Relaxed surfaces of AsCsK2 (Fm-3m)

Miller indices refer to the conventional cell with roughly a = 8.3 Å. A slab's termination, or an adsorbate's site, needn't be the most stable one. Unless it was free, the lattice is the bulk crystal's, which may come from another functional.

A (100) slab (8 As, 8 Cs and 16 K atoms), relaxed in r2SCAN+rVV10:
32
Lattice="8.1836 0 0 0 8.1836 0 0 0 32.7472" pbc="T T F"
K 2.046 2.046 8.561
K 2.046 6.138 8.561
Cs 5.207 0 8.995
Cs 7.068 4.092 8.995
As 0.12 0 10.236
As 3.972 4.092 10.236
K 2.046 2.046 12.15
K 6.138 2.046 12.185
K 2.046 6.138 12.15
K 6.138 6.138 12.185
Cs 0.045 0 14.297
Cs 4.047 4.092 14.297
As 4.124 0 14.369
As 8.152 4.092 14.369
K 2.046 2.046 16.387
K 6.138 2.046 16.36
K 2.046 6.138 16.387
K 6.138 6.138 16.36
As 0.032 0 18.378
As 4.06 4.092 18.378
Cs 4.136 0 18.451
Cs 8.139 4.092 18.451
K 2.046 2.046 20.562
K 6.138 2.046 20.597
K 2.046 6.138 20.562
K 6.138 6.138 20.597
As 4.211 0 22.511
As 8.064 4.092 22.511
Cs 1.115 0 23.752
Cs 2.976 4.092 23.752
K 6.138 2.046 24.186
K 6.138 6.138 24.186

A (100) slab (8 As, 8 Cs and 16 K atoms), relaxed in r2SCAN+rVV10:
32
Lattice="8.1836 0 0 0 8.1836 0 0 0 32.7472" pbc="T T F"
K 2.046 2.046 8.571
K 2.046 6.138 8.571
Cs 5.181 0 9.075
Cs 7.095 4.092 9.075
As 0.122 0 10.236
As 3.969 4.092 10.236
K 2.046 2.046 12.167
K 6.138 2.046 12.217
K 2.046 6.138 12.167
K 6.138 6.138 12.217
Cs 0.043 0 14.312
Cs 4.049 4.092 14.312
As 4.123 0 14.364
As 8.153 4.092 14.364
K 2.046 2.046 16.387
K 6.138 2.046 16.36
K 2.046 6.138 16.387
K 6.138 6.138 16.36
As 0.031 0 18.383
Cs 4.135 0 18.436
As 4.061 4.092 18.383
Cs 8.141 4.092 18.436
K 2.046 2.046 20.53
K 2.046 6.138 20.53
K 6.138 2.046 20.58
K 6.138 6.138 20.58
As 4.214 0 22.512
As 8.061 4.092 22.512
Cs 1.089 0 23.672
Cs 3.003 4.092 23.672
K 6.138 2.046 24.177
K 6.138 6.138 24.177

A (100) slab (4 As, 4 Cs and 8 K atoms), relaxed in r2SCAN+rVV10 with the first 8 atoms held:
16
Lattice="5.7867 0 0 0 5.7867 0 0 0 30.7013" pbc="T T F"
K 2.893 0 12.282
K 0 2.893 12.282
As 0 0 14.328
Cs 2.893 2.893 14.328
K 2.893 0 16.374
K 0 2.893 16.374
Cs 0 0 18.42
As 2.893 2.893 18.42
K 2.893 0 7.952
K 0 2.893 7.952
As 2.893 2.893 10.131
Cs 0 0 10.409
K 2.893 0 20.634
K 0 2.893 20.634
As 0 0 22.259
Cs 2.893 2.893 23.444

A (111) slab (6 As, 6 Cs and 12 K atoms), relaxed in r2SCAN+rVV10 with the first 10 atoms held:
24
Lattice="5.7867 0 0 0 10.0228 0 0 0 30.5544" pbc="T T F"
Cs 2.893 1.67 12.915
Cs 0 6.682 12.915
K 0 0 14.096
K 2.893 5.011 14.096
As 0 3.341 15.277
As 2.893 8.352 15.277
K 2.893 1.67 16.458
K 0 6.682 16.458
Cs 0 0 17.64
Cs 2.893 5.011 17.64
Cs 0 3.576 8.414
K 0 7.263 9.179
K 2.893 1.221 9.341
As 2.893 4.92 10.48
As 0 0.144 10.69
K 2.893 8.28 11.477
K 0 3.371 11.829
K 0 3.311 18.726
K 2.893 8.425 19.077
As 0 6.538 19.865
As 2.893 1.762 20.074
K 2.893 5.461 21.214
K 0 9.442 21.375
Cs 0 3.106 22.141

A (331) slab (14 As, 14 Cs and 28 K atoms), relaxed in r2SCAN+rVV10 with the first 22 atoms held:
56
Lattice="11.5734 0 0 2.8933 12.6118 0 0 0 29.5221" pbc="T T F"
K 2.893 11.284 12.414
K 8.68 11.284 12.414
As 5.787 9.293 12.884
As 11.573 9.293 12.884
K 2.893 7.302 13.353
K 8.68 7.302 13.353
Cs 5.787 5.31 13.822
Cs 11.573 5.31 13.822
K 2.893 3.319 14.292
K 8.68 3.319 14.292
As 5.787 1.328 14.761
As 11.573 1.328 14.761
K 5.787 11.948 15.23
K 11.573 11.948 15.23
Cs 2.893 9.957 15.7
Cs 8.68 9.957 15.7
K 5.787 7.965 16.169
K 11.573 7.965 16.169
As 2.893 5.974 16.639
As 8.68 5.974 16.639
K 5.787 3.983 17.108
K 11.573 3.983 17.108
K 5.756 11.609 7.931
K 11.455 12.005 7.857
Cs 6.079 3.671 8.291
K 9.971 3.001 8.546
K 2.514 2.503 8.733
As 5.65 0.224 9.2
As 11.578 0.17 9.228
Cs 8.806 8.988 9.924
Cs 2.671 9.067 9.872
K 11.618 6.373 10.501
K 5.74 6.707 10.65
As 8.624 4.757 11.019
As 2.97 4.751 11.088
Cs 8.646 0.5 11.546
K 5.739 2.614 11.613
K 11.642 2.616 11.625
Cs 2.901 0.316 11.664
K 0.047 0.041 17.909
K 5.718 0.039 17.897
Cs 2.886 2.339 17.859
Cs 8.714 2.155 17.976
As 5.71 10.516 18.434
As 11.63 10.51 18.503
K 2.94 8.56 18.872
K 8.636 8.894 19.021
Cs 11.447 6.279 19.598
Cs 6.009 6.2 19.651
As 11.71 2.431 20.322
As 5.782 2.485 20.294
K 3.273 0.152 20.789
K 10.282 12.266 20.976
Cs 14.175 11.596 21.231
K 2.924 3.658 21.591
K 8.799 3.262 21.665

A (210) slab (14 As, 14 Cs and 28 K atoms), relaxed in r2SCAN+rVV10 with the first 20 atoms held:
56
Lattice="10.0228 0 0 -3.3409 14.9412 0 0 0 29.1894" pbc="T T F"
Cs 3.341 2.988 12.765
As 5.011 6.724 12.765
Cs 6.682 10.459 12.765
As -1.67 14.194 12.765
K 0 2.241 13.68
K 1.67 5.976 13.68
K 3.341 9.712 13.68
K 5.011 13.447 13.68
As 6.682 1.494 14.595
Cs 8.352 5.229 14.595
As 0 8.965 14.595
Cs 1.67 12.7 14.595
K 3.341 0.747 15.51
K 5.011 4.482 15.51
K 6.682 8.218 15.51
K -1.67 11.953 15.51
Cs 0 0 16.425
As 1.67 3.735 16.425
Cs 3.341 7.471 16.425
As 5.011 11.206 16.425
K 2.21 3.326 7.608
K -0.78 7.151 8.022
Cs 0.658 11.935 8.109
K 7.556 3.57 8.226
Cs 3.659 14.503 8.457
As 4.765 2.18 9.235
As -1.703 9.832 9.455
K 5.096 9.394 9.58
Cs 3.87 5.625 9.729
K 6.68 12.714 10.128
K 1.581 1.288 10.241
As 0.107 4.535 10.258
Cs 1.432 8.408 11.006
As 3.313 11.876 10.974
K 8.014 7.202 11.517
K 6.93 3.313 11.685
K 1.744 14.853 11.696
K -0.029 11.448 11.808
K 0.029 6.482 17.382
K 8.279 3.077 17.493
K 3.093 14.617 17.504
K 2.008 10.727 17.672
As 6.709 6.054 18.215
Cs -1.432 9.521 18.184
K 1.76 1.7 18.949
As -0.107 13.394 18.931
K 3.343 5.215 19.061
Cs 6.153 12.304 19.46
K 4.926 8.535 19.609
As 1.703 8.097 19.735
As 8.598 0.808 19.955
Cs 6.364 3.426 20.733
K 2.467 14.359 20.964
Cs -0.658 5.994 21.08
K 0.78 10.778 21.167
K -2.21 14.604 21.581
